Relaxed structures from a DFT study of SiClI2 adsorbed on Si/Ti-terminated Ti5Si3(0001)

They can include metastable forms and reference structures, such as a clean host or a free molecule. Learned potentials proposed many of the starting structures, and made any amorphous part.

A slab (ClI2Si37Ti54, net moment 1.2 μB), relaxed in rev-vdW-DF2 with the first 48 atoms held:
94
Lattice="12.894 0 0 -6.447 11.1665 0 0 0 25" pbc="T T F"
Si 6.447 0.807 6
Si 2.525 1.458 6
Si 10.369 1.458 6
Ti 0 1.858 6
Ti 4.838 2.793 6
Ti 8.056 2.793 6
Si 0 4.529 6
Si 3.922 5.18 6
Si 8.972 5.18 6
Ti 6.447 5.58 6
Ti -1.609 6.515 6
Ti 1.609 6.515 6
Si 6.447 8.251 6
Si -2.525 8.902 6
Si 2.525 8.902 6
Ti 0 9.303 6
Ti -4.838 10.237 6
Ti 4.838 10.237 6
Ti 4.298 0 7.276
Ti 8.596 0 7.276
Ti -2.149 3.722 7.276
Ti 2.149 3.722 7.276
Ti -4.298 7.444 7.276
Ti 4.298 7.444 7.276
Ti 1.609 0.929 8.552
Ti 11.285 0.929 8.552
Ti 6.447 1.864 8.552
Si 3.922 2.264 8.552
Si 8.972 2.264 8.552
Si 0 2.915 8.552
Ti 4.838 4.651 8.552
Ti 8.056 4.651 8.552
Ti 0 5.586 8.552
Si -2.525 5.987 8.552
Si 2.525 5.987 8.552
Si 6.447 6.637 8.552
Ti -1.609 8.373 8.552
Ti 1.609 8.373 8.552
Ti 6.447 9.308 8.552
Si -3.922 9.709 8.552
Si 3.922 9.709 8.552
Si 0 10.36 8.552
Ti 4.298 0 9.829
Ti 8.596 0 9.829
Ti -2.149 3.722 9.829
Ti 2.149 3.722 9.829
Ti -4.298 7.444 9.829
Ti 4.298 7.444 9.829
Si 6.452 0.774 11.139
Si 2.552 1.479 11.14
Si 10.342 1.452 11.106
Ti -0.009 1.838 11.1
Ti 4.86 2.81 11.056
Ti 8.045 2.81 11.092
Si 0.019 4.511 11.099
Si 3.873 5.198 11.137
Si 8.976 5.205 11.097
Ti 6.431 5.532 11.066
Ti -1.592 6.515 11.095
Ti 1.576 6.553 11.061
Si 6.457 8.198 11.138
Si -2.557 8.916 11.145
Si 2.566 8.936 11.137
Ti 0.003 9.275 11.055
Ti -4.867 10.251 11.058
Ti 4.89 10.251 11.069
Ti -2.153 3.728 12.313
Ti 4.302 0.007 12.53
Ti 8.608 0.03 12.547
Ti 2.122 3.719 12.548
Ti 4.303 7.44 12.527
Ti 8.611 7.411 12.547
Ti 1.575 0.912 13.537
Ti 11.274 0.912 13.541
Ti 6.449 1.886 13.546
Ti 4.828 4.653 13.532
Ti 8.064 4.675 13.54
Ti 0.023 5.581 13.534
Ti -1.587 8.36 13.55
Ti 1.611 8.38 13.53
Ti 6.453 9.316 13.526
Si 3.894 2.252 13.586
Si 9.01 2.282 13.622
Si -0.037 2.949 13.618
Si -2.523 5.949 13.632
Si 2.552 5.981 13.584
Si 6.442 6.663 13.592
Si -3.882 9.684 13.565
Si 3.894 9.684 13.575
Si 0.002 10.392 13.582
Si 10.751 3.704 14.912
Cl 6.441 11.134 15.232
I 6.419 3.752 15.714
I 0.046 7.455 15.718

A slab (ClI2Si37Ti54, net moment 1.9 μB), relaxed in rev-vdW-DF2 with the first 48 atoms held:
94
Lattice="12.894 0 0 -6.447 11.1665 0 0 0 25" pbc="T T F"
Si 6.447 0.807 6
Si 2.525 1.458 6
Si 10.369 1.458 6
Ti 0 1.858 6
Ti 4.838 2.793 6
Ti 8.056 2.793 6
Si 0 4.529 6
Si 3.922 5.18 6
Si 8.972 5.18 6
Ti 6.447 5.58 6
Ti -1.609 6.515 6
Ti 1.609 6.515 6
Si 6.447 8.251 6
Si -2.525 8.902 6
Si 2.525 8.902 6
Ti 0 9.303 6
Ti -4.838 10.237 6
Ti 4.838 10.237 6
Ti 4.298 0 7.276
Ti 8.596 0 7.276
Ti -2.149 3.722 7.276
Ti 2.149 3.722 7.276
Ti -4.298 7.444 7.276
Ti 4.298 7.444 7.276
Ti 1.609 0.929 8.552
Ti 11.285 0.929 8.552
Ti 6.447 1.864 8.552
Si 3.922 2.264 8.552
Si 8.972 2.264 8.552
Si 0 2.915 8.552
Ti 4.838 4.651 8.552
Ti 8.056 4.651 8.552
Ti 0 5.586 8.552
Si -2.525 5.987 8.552
Si 2.525 5.987 8.552
Si 6.447 6.637 8.552
Ti -1.609 8.373 8.552
Ti 1.609 8.373 8.552
Ti 6.447 9.308 8.552
Si -3.922 9.709 8.552
Si 3.922 9.709 8.552
Si 0 10.36 8.552
Ti 4.298 0 9.829
Ti 8.596 0 9.829
Ti -2.149 3.722 9.829
Ti 2.149 3.722 9.829
Ti -4.298 7.444 9.829
Ti 4.298 7.444 9.829
Ti 1.58 6.532 11.043
Ti 0.001 9.269 11.043
Si 6.447 0.758 11.12
Si 2.546 1.47 11.072
Si 10.345 1.471 11.076
Ti -0.002 1.817 11.061
Ti 4.864 2.808 11.091
Ti 8.028 2.808 11.088
Si 0 4.495 11.134
Si 3.881 5.204 11.119
Si 9.011 5.202 11.116
Ti 6.446 5.548 11.088
Ti -1.583 6.531 11.051
Si 6.447 8.223 11.076
Si -2.554 8.919 11.134
Si 2.554 8.919 11.126
Ti -4.874 10.256 11.062
Ti 4.871 10.256 11.068
Ti 4.267 0.023 12.529
Ti 8.624 0.014 12.534
Ti 2.154 3.684 12.529
Ti 10.741 3.691 12.532
Ti 4.324 7.461 12.534
Ti 8.567 7.457 12.532
Ti 1.624 0.937 13.454
Ti 11.264 0.943 13.459
Ti 6.447 1.866 13.481
Ti 8.051 4.648 13.478
Ti 4.839 4.65 13.481
Ti 6.449 9.283 13.46
Si 0 2.854 13.647
Ti -0.002 5.54 13.592
Si -2.526 5.986 13.583
Si 2.524 5.983 13.563
Ti -1.649 8.395 13.591
Ti 1.653 8.399 13.582
Si -3.975 9.739 13.648
Si -0.004 10.362 13.563
Si 3.959 2.286 13.714
Si 8.935 2.285 13.705
Si 6.446 6.595 13.704
Si 3.978 9.741 13.659
Si 0 7.444 15.344
Cl 1.741 8.45 16.18
I 0.065 5.156 16.522
I -1.948 8.646 16.521

A slab (ClI2Si37Ti54, net moment 0.1 μB), relaxed in rev-vdW-DF2 with the first 48 atoms held:
94
Lattice="12.894 0 0 -6.447 11.1665 0 0 0 25" pbc="T T F"
Si 6.447 0.807 6
Si 2.525 1.458 6
Si 10.369 1.458 6
Ti 0 1.858 6
Ti 4.838 2.793 6
Ti 8.056 2.793 6
Si 0 4.529 6
Si 3.922 5.18 6
Si 8.972 5.18 6
Ti 6.447 5.58 6
Ti -1.609 6.515 6
Ti 1.609 6.515 6
Si 6.447 8.251 6
Si -2.525 8.902 6
Si 2.525 8.902 6
Ti 0 9.303 6
Ti -4.838 10.237 6
Ti 4.838 10.237 6
Ti 4.298 0 7.276
Ti 8.596 0 7.276
Ti -2.149 3.722 7.276
Ti 2.149 3.722 7.276
Ti -4.298 7.444 7.276
Ti 4.298 7.444 7.276
Ti 1.609 0.929 8.552
Ti 11.285 0.929 8.552
Ti 6.447 1.864 8.552
Si 3.922 2.264 8.552
Si 8.972 2.264 8.552
Si 0 2.915 8.552
Ti 4.838 4.651 8.552
Ti 8.056 4.651 8.552
Ti 0 5.586 8.552
Si -2.525 5.987 8.552
Si 2.525 5.987 8.552
Si 6.447 6.637 8.552
Ti -1.609 8.373 8.552
Ti 1.609 8.373 8.552
Ti 6.447 9.308 8.552
Si -3.922 9.709 8.552
Si 3.922 9.709 8.552
Si 0 10.36 8.552
Ti 4.298 0 9.829
Ti 8.596 0 9.829
Ti -2.149 3.722 9.829
Ti 2.149 3.722 9.829
Ti -4.298 7.444 9.829
Ti 4.298 7.444 9.829
Ti 0 1.804 11.039
Ti 4.867 2.797 11.049
Ti 0.002 9.272 11.016
Si 2.555 1.471 11.093
Si 10.337 1.476 11.097
Ti 8.022 2.807 11.051
Si 3.896 5.19 11.111
Si 9.008 5.197 11.129
Ti 6.452 5.535 11.052
Ti -1.57 6.533 11.078
Ti 1.557 6.534 11.12
Si 6.451 8.193 11.121
Si -2.543 8.91 11.089
Si 2.545 8.912 11.084
Ti -4.864 10.242 11.083
Ti 4.868 10.242 11.091
Si 6.448 0.751 11.159
Si -0.004 4.486 11.156
Ti -2.126 3.719 12.527
Ti 2.135 3.703 12.519
Ti -4.251 7.457 12.543
Ti 4.272 7.462 12.531
Ti -2.204 11.129 12.521
Ti 2.211 11.136 12.519
Ti 1.612 0.888 13.457
Ti 11.28 0.895 13.463
Ti 6.453 1.898 13.525
Ti 4.857 4.628 13.502
Ti 8.084 4.652 13.541
Si 6.454 6.654 13.547
Ti -1.546 8.354 13.486
Ti 1.593 8.412 13.488
Ti 6.457 9.286 13.488
Si 0.002 10.452 13.456
Si 3.907 2.24 13.576
Si 8.996 2.249 13.569
Si 0.004 2.8 13.604
Si -2.503 5.979 13.647
Si 2.53 5.974 13.62
Ti -0.001 5.423 13.745
Si -3.943 9.699 13.721
Si 3.961 9.702 13.724
I 6.447 3.753 15.705
Si 1.938 6.11 15.936
I 0.076 8.257 15.9
Cl 0.119 4.746 16.118
